Relaxed structures from a DFT study of these cases:
- B2H6 adsorbed on Si(100)-(2×1), with one H on each dimer atom
- the reaction Si-H* + B2H6 → Si-B2H5* + H2 on Si(100)-(2×1), with one H on each dimer atom
- the reaction B2H6 → B2H5* + H* (opening one of the surface's Si-Si bonds) on Si(100)-(2×1), with one H on each dimer atom

They can include metastable forms and reference structures, such as a clean host or a free molecule. Learned potentials proposed many of the starting structures, and made any amorphous part.

A slab (B2H30Si56), relaxed in r2SCAN+rVV10 with the first 32 atoms held:
88
Lattice="10.8715 0 0 0 10.8715 0 0 0 27.5" pbc="T T F"
H 0.806 0.806 6.006
H 6.239 0.804 6
H 1.912 1.912 6.006
H 7.35 1.914 6
H 3.524 3.524 6.006
H 8.957 3.522 6
H 4.63 4.63 6.006
H 10.068 4.632 6
H 0.804 6.239 6
H 6.242 6.242 6.006
H 7.348 7.348 6.006
H 1.914 7.35 6
H 3.522 8.957 6
H 8.959 8.959 6.006
H 4.632 10.068 6
H 10.066 10.066 6.006
Si 0 0 6.928
Si 5.436 0 6.928
Si 2.718 2.718 6.928
Si 8.154 2.718 6.928
Si 0 5.436 6.928
Si 5.436 5.436 6.928
Si 2.718 8.154 6.928
Si 8.154 8.154 6.928
Si 4.077 1.359 8.287
Si 9.513 1.359 8.287
Si 1.359 4.077 8.287
Si 6.795 4.077 8.287
Si 4.077 6.795 8.287
Si 9.513 6.795 8.287
Si 1.359 9.513 8.287
Si 6.795 9.513 8.287
Si 8.131 0.023 9.643
Si 5.459 2.695 9.643
Si 10.849 2.742 9.644
Si 8.178 5.413 9.644
Si 2.694 5.459 9.644
Si 0.024 8.13 9.644
Si 5.413 8.177 9.643
Si 2.741 10.849 9.643
Si 1.36 1.36 10.917
Si 4.076 4.077 10.917
Si 6.796 6.795 10.917
Si 9.512 9.511 10.917
Si 6.796 1.36 11.082
Si 9.516 4.081 11.085
Si 1.357 6.793 11.086
Si 4.075 9.511 11.083
Si 0 0 12.229
Si 2.716 2.72 12.234
Si 5.436 5.436 12.229
Si 8.155 8.152 12.234
Si 5.435 -0.001 12.479
Si 8.157 2.721 12.48
Si 0.001 5.437 12.495
Si 2.716 8.152 12.485
Si 9.59 1.285 13.718
Si 4.002 1.433 13.72
Si 1.439 4 13.735
Si 6.721 4.154 13.718
Si 4.153 6.716 13.724
Si 9.436 6.874 13.735
Si 6.868 9.438 13.719
Si 1.28 9.589 13.724
Si 2.214 0.503 14.94
Si 0.51 2.203 14.941
Si 4.939 3.217 14.936
Si 3.24 4.919 14.944
Si 7.639 5.946 14.941
Si 5.939 7.65 14.94
Si 10.355 8.676 14.944
Si 8.653 10.375 14.936
H 2.591 0.126 16.334
H 0.129 2.56 16.338
H 5.318 2.84 16.33
H 2.891 5.287 16.347
H 0.089 5.527 16.339
H 7.996 5.564 16.339
H 5.562 8.027 16.335
H 10.723 8.327 16.347
H 8.276 10.754 16.331
B 0.271 5.704 17.503
H 1.063 6.498 17.896
H 0.502 4.545 18.078
H 9.986 5.929 18.084
H 9.424 3.976 18.243
B 10.212 4.766 18.653
H 10.387 4.936 19.815

A slab (B2H30Si56), relaxed in r2SCAN+rVV10 with the first 32 atoms held:
88
Lattice="10.8715 0 0 0 10.8715 0 0 0 27.5" pbc="T T F"
H 0.806 0.806 6.006
H 6.239 0.804 6
H 1.912 1.912 6.006
H 7.35 1.914 6
H 3.524 3.524 6.006
H 8.957 3.522 6
H 4.63 4.63 6.006
H 10.068 4.632 6
H 0.804 6.239 6
H 6.242 6.242 6.006
H 7.348 7.348 6.006
H 1.914 7.35 6
H 3.522 8.957 6
H 8.959 8.959 6.006
H 4.632 10.068 6
H 10.066 10.066 6.006
Si 0 0 6.928
Si 5.436 0 6.928
Si 2.718 2.718 6.928
Si 8.154 2.718 6.928
Si 0 5.436 6.928
Si 5.436 5.436 6.928
Si 2.718 8.154 6.928
Si 8.154 8.154 6.928
Si 4.077 1.359 8.287
Si 9.513 1.359 8.287
Si 1.359 4.077 8.287
Si 6.795 4.077 8.287
Si 4.077 6.795 8.287
Si 9.513 6.795 8.287
Si 1.359 9.513 8.287
Si 6.795 9.513 8.287
Si 8.13 0.025 9.644
Si 5.46 2.695 9.644
Si 10.847 2.741 9.644
Si 8.177 5.411 9.644
Si 2.696 5.459 9.644
Si 0.024 8.132 9.644
Si 5.413 8.176 9.644
Si 2.74 10.848 9.644
Si 1.357 1.358 10.917
Si 4.08 4.078 10.918
Si 6.794 6.792 10.917
Si 9.514 9.516 10.917
Si 6.797 1.362 11.086
Si 9.511 4.075 11.086
Si 1.359 6.795 11.083
Si 4.077 9.513 11.083
Si 10.869 0.003 12.238
Si 2.718 2.718 12.227
Si 5.439 5.433 12.239
Si 8.154 8.154 12.226
Si 5.436 0.001 12.481
Si 8.153 2.719 12.495
Si -0.001 5.435 12.482
Si 2.718 8.154 12.484
Si 9.588 1.284 13.738
Si 4 1.436 13.719
Si 1.437 4 13.718
Si 6.719 4.153 13.741
Si 4.153 6.718 13.725
Si 9.435 6.873 13.718
Si 6.871 9.435 13.716
Si 1.283 9.589 13.725
Si 2.215 0.506 14.941
Si 0.516 2.212 14.943
Si 4.92 3.223 14.945
Si 3.221 4.929 14.941
Si 7.648 5.953 14.946
Si 5.942 7.651 14.941
Si 10.365 8.657 14.941
Si 8.659 10.355 14.941
H 2.595 0.131 16.335
H 0.165 2.601 16.339
H 5.271 2.832 16.342
H 2.839 5.305 16.335
H 8.038 5.604 16.343
H 5.567 8.034 16.334
H 10.739 8.277 16.335
H 8.267 10.706 16.336
H 8.186 2.749 16.493
B 8.007 2.86 17.666
H 7.213 3.628 18.103
H 7.779 1.67 18.173
H 9.73 1.099 18.322
H 9.163 3.055 18.258
B 8.936 1.864 18.767
H 8.754 1.974 19.935

A slab (B2H30Si56), relaxed in r2SCAN+rVV10 with the first 32 atoms held:
88
Lattice="10.8715 0 0 0 10.8715 0 0 0 27.5" pbc="T T F"
H 0.806 0.806 6.006
H 6.239 0.804 6
H 1.912 1.912 6.006
H 7.35 1.914 6
H 3.524 3.524 6.006
H 8.957 3.522 6
H 4.63 4.63 6.006
H 10.068 4.632 6
H 0.804 6.239 6
H 6.242 6.242 6.006
H 7.348 7.348 6.006
H 1.914 7.35 6
H 3.522 8.957 6
H 8.959 8.959 6.006
H 4.632 10.068 6
H 10.066 10.066 6.006
Si 0 0 6.928
Si 5.436 0 6.928
Si 2.718 2.718 6.928
Si 8.154 2.718 6.928
Si 0 5.436 6.928
Si 5.436 5.436 6.928
Si 2.718 8.154 6.928
Si 8.154 8.154 6.928
Si 4.077 1.359 8.287
Si 9.513 1.359 8.287
Si 1.359 4.077 8.287
Si 6.795 4.077 8.287
Si 4.077 6.795 8.287
Si 9.513 6.795 8.287
Si 1.359 9.513 8.287
Si 6.795 9.513 8.287
Si 8.13 0.023 9.644
Si 5.459 2.695 9.644
Si 10.848 2.742 9.643
Si 8.177 5.413 9.644
Si 2.695 5.459 9.644
Si 0.024 8.13 9.643
Si 5.413 8.177 9.644
Si 2.742 10.849 9.644
Si 1.36 1.361 10.917
Si 4.077 4.077 10.918
Si 6.795 6.795 10.917
Si 9.512 9.511 10.916
Si 6.794 1.359 11.084
Si 9.513 4.078 11.085
Si 1.36 6.794 11.085
Si 4.077 9.513 11.084
Si 0 0 12.228
Si 2.718 2.719 12.235
Si 5.436 5.436 12.233
Si 8.154 8.153 12.234
Si 5.436 0 12.487
Si 8.153 2.719 12.484
Si 0 5.436 12.487
Si 2.719 8.153 12.485
Si 9.588 1.281 13.719
Si 4 1.436 13.727
Si 1.436 4 13.729
Si 6.718 4.154 13.725
Si 4.155 6.718 13.726
Si 9.436 6.871 13.727
Si 6.872 9.435 13.727
Si 1.283 9.591 13.72
Si 2.21 0.506 14.944
Si 0.504 2.206 14.939
Si 4.93 3.225 14.946
Si 3.228 4.929 14.946
Si 7.648 5.941 14.947
Si 5.945 7.645 14.947
Si 10.365 8.665 14.939
Si 8.661 10.366 14.943
H 2.584 0.126 16.338
H 0.115 2.575 16.331
H 5.311 2.849 16.34
H 2.855 5.311 16.341
H 8.027 5.559 16.34
H 5.564 8.023 16.34
H 10.75 8.296 16.332
H 8.287 10.746 16.337
H 10.821 5.354 17.45
H 1.078 3.965 18.432
B 10.827 6.255 18.412
H 9.77 6.798 18.439
H 0.974 6.865 18.362
H 9.874 3.887 18.506
B 0.019 4.503 18.453
H 0.019 5.403 19.408

A slab (B2H30Si56), relaxed in r2SCAN+rVV10 with the first 32 atoms held:
88
Lattice="10.8715 0 0 0 10.8715 0 0 0 27.5" pbc="T T F"
H 0.806 0.806 6.006
H 6.239 0.804 6
H 1.912 1.912 6.006
H 7.35 1.914 6
H 3.524 3.524 6.006
H 8.957 3.522 6
H 4.63 4.63 6.006
H 10.068 4.632 6
H 0.804 6.239 6
H 6.242 6.242 6.006
H 7.348 7.348 6.006
H 1.914 7.35 6
H 3.522 8.957 6
H 8.959 8.959 6.006
H 4.632 10.068 6
H 10.066 10.066 6.006
Si 0 0 6.928
Si 5.436 0 6.928
Si 2.718 2.718 6.928
Si 8.154 2.718 6.928
Si 0 5.436 6.928
Si 5.436 5.436 6.928
Si 2.718 8.154 6.928
Si 8.154 8.154 6.928
Si 4.077 1.359 8.287
Si 9.513 1.359 8.287
Si 1.359 4.077 8.287
Si 6.795 4.077 8.287
Si 4.077 6.795 8.287
Si 9.513 6.795 8.287
Si 1.359 9.513 8.287
Si 6.795 9.513 8.287
Si 8.131 0.023 9.644
Si 5.458 2.695 9.644
Si 10.849 2.743 9.644
Si 8.179 5.413 9.644
Si 2.694 5.459 9.644
Si 0.024 8.129 9.644
Si 5.414 8.177 9.643
Si 2.741 10.85 9.644
Si 1.36 1.362 10.918
Si 4.074 4.076 10.918
Si 6.798 6.796 10.917
Si 9.512 9.51 10.917
Si 6.795 1.359 11.083
Si 9.515 4.079 11.086
Si 1.357 6.792 11.086
Si 4.077 9.513 11.083
Si 0 0 12.226
Si 2.714 2.722 12.24
Si 5.437 5.436 12.227
Si 8.156 8.152 12.237
Si 5.436 0.001 12.484
Si 8.155 2.719 12.482
Si 0.001 5.435 12.495
Si 2.718 8.153 12.481
Si 9.59 1.281 13.717
Si 4.001 1.436 13.725
Si 1.434 4.001 13.743
Si 6.718 4.154 13.72
Si 4.155 6.718 13.718
Si 9.437 6.871 13.737
Si 6.871 9.437 13.725
Si 1.283 9.59 13.717
Si 2.212 0.503 14.941
Si 0.505 2.2 14.945
Si 4.933 3.225 14.941
Si 3.235 4.931 14.945
Si 7.638 5.944 14.944
Si 5.939 7.648 14.941
Si 10.366 8.67 14.942
Si 8.66 10.369 14.941
H 2.587 0.12 16.335
H 0.111 2.546 16.342
H 5.313 2.849 16.336
H 2.887 5.324 16.342
H 7.992 5.558 16.341
H 5.558 8.023 16.335
H 10.754 8.317 16.338
H 8.286 10.749 16.335
H 10.85 5.434 16.471
B 0.166 5.266 17.636
H 0.923 4.44 18.031
H 9.877 5.108 18.232
H 0.46 6.421 18.188
H 9.418 7.084 18.405
B 10.177 6.258 18.796
H 10.373 6.08 19.954

A slab (B2H30Si56), relaxed in r2SCAN+rVV10 with the first 32 atoms held:
88
Lattice="10.8715 0 0 0 10.8715 0 0 0 27.5" pbc="T T F"
H 0.806 0.806 6.006
H 6.239 0.804 6
H 1.912 1.912 6.006
H 7.35 1.914 6
H 3.524 3.524 6.006
H 8.957 3.522 6
H 4.63 4.63 6.006
H 10.068 4.632 6
H 0.804 6.239 6
H 6.242 6.242 6.006
H 7.348 7.348 6.006
H 1.914 7.35 6
H 3.522 8.957 6
H 8.959 8.959 6.006
H 4.632 10.068 6
H 10.066 10.066 6.006
Si 0 0 6.928
Si 5.436 0 6.928
Si 2.718 2.718 6.928
Si 8.154 2.718 6.928
Si 0 5.436 6.928
Si 5.436 5.436 6.928
Si 2.718 8.154 6.928
Si 8.154 8.154 6.928
Si 4.077 1.359 8.287
Si 9.513 1.359 8.287
Si 1.359 4.077 8.287
Si 6.795 4.077 8.287
Si 4.077 6.795 8.287
Si 9.513 6.795 8.287
Si 1.359 9.513 8.287
Si 6.795 9.513 8.287
Si 8.131 0.024 9.644
Si 5.459 2.695 9.644
Si 10.848 2.741 9.644
Si 8.177 5.413 9.644
Si 2.695 5.46 9.644
Si 0.024 8.131 9.644
Si 5.412 8.178 9.643
Si 2.741 10.848 9.644
Si 1.36 1.359 10.918
Si 4.077 4.077 10.917
Si 6.793 6.795 10.916
Si 9.515 9.514 10.917
Si 6.795 1.36 11.085
Si 9.513 4.076 11.084
Si 1.36 6.795 11.085
Si 4.077 9.513 11.085
Si 0.002 0 12.235
Si 2.718 2.719 12.232
Si 5.436 5.436 12.234
Si 8.153 8.155 12.228
Si 5.436 0.001 12.485
Si 8.154 2.718 12.487
Si 0.001 5.435 12.484
Si 2.718 8.154 12.487
Si 9.591 1.282 13.726
Si 4 1.438 13.725
Si 1.436 4 13.726
Si 6.718 4.153 13.727
Si 4.153 6.718 13.727
Si 9.434 6.871 13.718
Si 6.874 9.438 13.722
Si 1.283 9.589 13.73
Si 2.213 0.51 14.946
Si 0.508 2.212 14.947
Si 4.928 3.226 14.947
Si 3.224 4.929 14.947
Si 7.649 5.943 14.943
Si 5.948 7.647 14.938
Si 10.361 8.656 14.94
Si 8.663 10.364 14.944
H 2.599 0.138 16.339
H 0.131 2.592 16.341
H 5.305 2.844 16.34
H 2.843 5.308 16.341
H 8.028 5.57 16.338
H 5.578 8.029 16.332
H 10.726 8.263 16.331
H 8.289 10.743 16.338
H 2.849 8.186 17.45
H 1.371 9.343 18.253
H 4.273 9.353 18.328
B 1.946 8.312 18.4
B 3.699 8.319 18.447
H 1.365 7.281 18.518
H 4.279 7.292 18.601
H 2.796 8.44 19.394

A slab (B2H30Si56), relaxed in r2SCAN+rVV10 with the first 32 atoms held:
88
Lattice="10.8715 0 0 0 10.8715 0 0 0 27.5" pbc="T T F"
H 0.806 0.806 6.006
H 6.239 0.804 6
H 1.912 1.912 6.006
H 7.35 1.914 6
H 3.524 3.524 6.006
H 8.957 3.522 6
H 4.63 4.63 6.006
H 10.068 4.632 6
H 0.804 6.239 6
H 6.242 6.242 6.006
H 7.348 7.348 6.006
H 1.914 7.35 6
H 3.522 8.957 6
H 8.959 8.959 6.006
H 4.632 10.068 6
H 10.066 10.066 6.006
Si 0 0 6.928
Si 5.436 0 6.928
Si 2.718 2.718 6.928
Si 8.154 2.718 6.928
Si 0 5.436 6.928
Si 5.436 5.436 6.928
Si 2.718 8.154 6.928
Si 8.154 8.154 6.928
Si 4.077 1.359 8.287
Si 9.513 1.359 8.287
Si 1.359 4.077 8.287
Si 6.795 4.077 8.287
Si 4.077 6.795 8.287
Si 9.513 6.795 8.287
Si 1.359 9.513 8.287
Si 6.795 9.513 8.287
Si 8.131 0.023 9.643
Si 5.459 2.695 9.643
Si 10.849 2.741 9.643
Si 8.177 5.413 9.643
Si 2.695 5.46 9.644
Si 0.025 8.131 9.644
Si 5.412 8.177 9.644
Si 2.741 10.848 9.644
Si 1.359 1.358 10.917
Si 4.077 4.078 10.917
Si 6.793 6.794 10.917
Si 9.514 9.513 10.917
Si 6.793 1.357 11.083
Si 9.513 4.078 11.083
Si 1.363 6.798 11.085
Si 4.075 9.511 11.086
Si 2.718 2.718 12.231
Si 5.434 5.437 12.235
Si 8.154 8.154 12.23
Si 0.002 10.87 12.235
Si 8.153 2.717 12.48
Si 0.003 5.438 12.48
Si 2.719 8.155 12.495
Si 5.434 10.869 12.486
Si 9.587 1.284 13.721
Si 3.999 1.435 13.725
Si 1.436 4.003 13.72
Si 6.72 4.15 13.72
Si 4.157 6.718 13.736
Si 9.439 6.872 13.719
Si 6.871 9.434 13.724
Si 1.282 9.592 13.736
Si 2.202 0.521 14.945
Si 0.5 2.22 14.938
Si 4.932 3.222 14.941
Si 3.228 4.922 14.943
Si 7.657 5.935 14.936
Si 5.958 7.636 14.944
Si 10.356 8.664 14.942
Si 8.657 10.368 14.94
H 2.571 0.173 16.348
H 0.123 2.598 16.333
H 5.309 2.845 16.336
H 2.846 5.28 16.34
H 8.036 5.558 16.331
H 5.609 8.003 16.347
H 2.764 8.251 16.347
H 10.715 8.283 16.34
H 8.279 10.745 16.335
B 2.978 8.433 17.505
H 3.829 9.177 17.871
H 3.138 7.269 18.095
H 1.849 8.746 18.102
H 1.16 6.84 18.316
B 2.009 7.582 18.691
H 2.224 7.763 19.846

A slab (B2H28Si56), relaxed in r2SCAN+rVV10 with the first 32 atoms held:
86
Lattice="10.8715 0 0 0 10.8715 0 0 0 27.5" pbc="T T F"
H 0.806 0.806 6.006
H 6.239 0.804 6
H 1.912 1.912 6.006
H 7.35 1.914 6
H 3.524 3.524 6.006
H 8.957 3.522 6
H 4.63 4.63 6.006
H 10.068 4.632 6
H 0.804 6.239 6
H 6.242 6.242 6.006
H 7.348 7.348 6.006
H 1.914 7.35 6
H 3.522 8.957 6
H 8.959 8.959 6.006
H 4.632 10.068 6
H 10.066 10.066 6.006
Si 0 0 6.928
Si 5.436 0 6.928
Si 2.718 2.718 6.928
Si 8.154 2.718 6.928
Si 0 5.436 6.928
Si 5.436 5.436 6.928
Si 2.718 8.154 6.928
Si 8.154 8.154 6.928
Si 4.077 1.359 8.287
Si 9.513 1.359 8.287
Si 1.359 4.077 8.287
Si 6.795 4.077 8.287
Si 4.077 6.795 8.287
Si 9.513 6.795 8.287
Si 1.359 9.513 8.287
Si 6.795 9.513 8.287
Si 8.129 0.025 9.644
Si 5.459 2.695 9.645
Si 10.847 2.744 9.645
Si 8.177 5.41 9.641
Si 2.696 5.458 9.646
Si 0.024 8.13 9.642
Si 5.412 8.178 9.644
Si 2.743 10.849 9.642
Si 1.363 1.363 10.913
Si 4.078 4.076 10.922
Si 6.792 6.787 10.912
Si 9.512 9.511 10.913
Si 6.795 1.361 11.088
Si 9.509 4.078 11.089
Si 1.358 6.795 11.085
Si 4.079 9.518 11.085
Si 0.003 0.001 12.221
Si 2.719 2.717 12.238
Si 5.438 5.433 12.238
Si 8.151 8.147 12.22
Si 5.436 0.005 12.491
Si 8.15 2.72 12.494
Si 10.867 5.44 12.488
Si 2.719 8.157 12.48
Si 9.601 1.283 13.716
Si 4.005 1.444 13.739
Si 1.428 3.998 13.724
Si 6.717 4.157 13.743
Si 4.15 6.722 13.721
Si 9.427 6.881 13.727
Si 6.867 9.418 13.71
Si 1.289 9.603 13.717
Si 3.211 4.94 14.938
Si 5.934 7.647 14.949
Si 10.385 8.664 14.942
Si 8.642 10.365 14.923
Si 2.215 0.512 14.95
Si 0.508 2.208 14.953
Si 4.915 3.245 14.959
Si 7.644 5.951 14.957
H 6.643 0.753 15.981
H 2.584 0.12 16.342
H 0.125 2.589 16.343
H 2.829 5.325 16.33
H 5.547 8.039 16.336
H 10.766 8.271 16.327
B 7.758 0.773 16.418
H 5.263 2.896 16.366
H 8.028 5.58 16.351
H 8.321 1.819 16.524
B 8.565 10.228 17.058
H 8.049 9.152 17.159
H 7.679 0.181 17.583
H 9.631 10.409 17.56
